Relaxed surfaces of PbSr3Se4 (I4/mmm)

Miller indices refer to the conventional cell with roughly a = 6.2 Å, c = 24.9 Å. A slab's termination, or an adsorbate's site, needn't be the most stable one. Unless it was free, the lattice is the bulk crystal's, which may come from another functional.

A (001) slab (2 Pb, 8 Se and 6 Sr atoms), relaxed in r2SCAN+rVV10 with the first 8 atoms held:
16
Lattice="6.213 0 0 0 6.213 0 0 0 24.7402" pbc="T T F"
Sr 0 0 10.818
Se 3.107 0 10.813
Se 0 3.107 10.813
Pb 3.107 3.107 10.816
Se 0 0 13.926
Sr 3.107 0 13.926
Sr 0 3.107 13.926
Se 3.107 3.107 13.926
Se 0 0 7.669
Se 3.107 3.107 7.732
Sr 3.107 0 7.793
Sr 0 3.107 7.793
Pb 3.107 3.107 16.845
Sr 0 0 17.013
Se 3.107 0 16.988
Se 0 3.107 16.988

A (101) slab (8 Pb, 32 Se and 24 Sr atoms), relaxed in r2SCAN+rVV10:
64
Lattice="6.213 0 0 0 25.6603 0 0 0 27.4563" pbc="T T F"
Se 0 0.152 7.61
Sr 3.107 0.315 7.702
Se 3.107 3.136 8.444
Se 0 16.005 8.395
Pb 0 2.987 8.534
Pb 3.107 16.122 8.556
Se 0 6.163 9.232
Se 3.107 18.906 9.215
Sr 3.107 6.07 9.275
Sr 0 18.827 9.255
Se 0 21.833 10.031
Sr 0 9.055 10.1
Se 3.107 9.077 10.054
Sr 3.107 21.81 10.124
Sr 0 24.91 10.543
Se 3.107 24.876 10.556
Se 0 12.018 10.792
Sr 3.107 12.026 10.875
Se 0 2.284 11.334
Sr 0 15.052 11.257
Se 3.107 15.12 11.261
Sr 3.107 2.293 11.412
Sr 0 5.298 12.185
Se 3.107 5.294 12.236
Se 0 18.101 12.22
Sr 3.107 18.082 12.238
Pb 3.107 8.329 12.923
Pb 0 21.127 12.878
Se 0 8.304 13.049
Se 3.107 21.1 13.031
Se 0 24.171 13.619
Sr 3.107 24.158 13.669
Sr 0 11.324 13.787
Se 3.107 11.311 13.838
Se 3.107 1.517 14.407
Se 0 14.382 14.425
Pb 0 1.492 14.533
Pb 3.107 14.354 14.578
Se 0 4.528 15.22
Sr 0 17.4 15.219
Se 3.107 17.381 15.236
Sr 3.107 4.523 15.271
Sr 0 7.529 16.044
Se 3.107 7.538 16.123
Se 0 20.362 16.195
Sr 3.107 20.43 16.199
Sr 0 23.455 16.582
Se 3.107 23.464 16.664
Se 0 10.606 16.9
Sr 3.107 10.572 16.913
Sr 0 13.672 17.333
Se 0 0.745 17.403
Sr 3.107 0.767 17.356
Se 3.107 13.649 17.426
Se 3.107 3.658 18.225
Sr 0 3.751 18.182
Se 0 16.576 18.241
Sr 3.107 16.655 18.201
Pb 3.107 6.835 18.922
Pb 0 19.36 18.9
Se 0 6.686 19.012
Se 3.107 19.477 19.061
Sr 0 9.506 19.755
Se 3.107 9.669 19.846
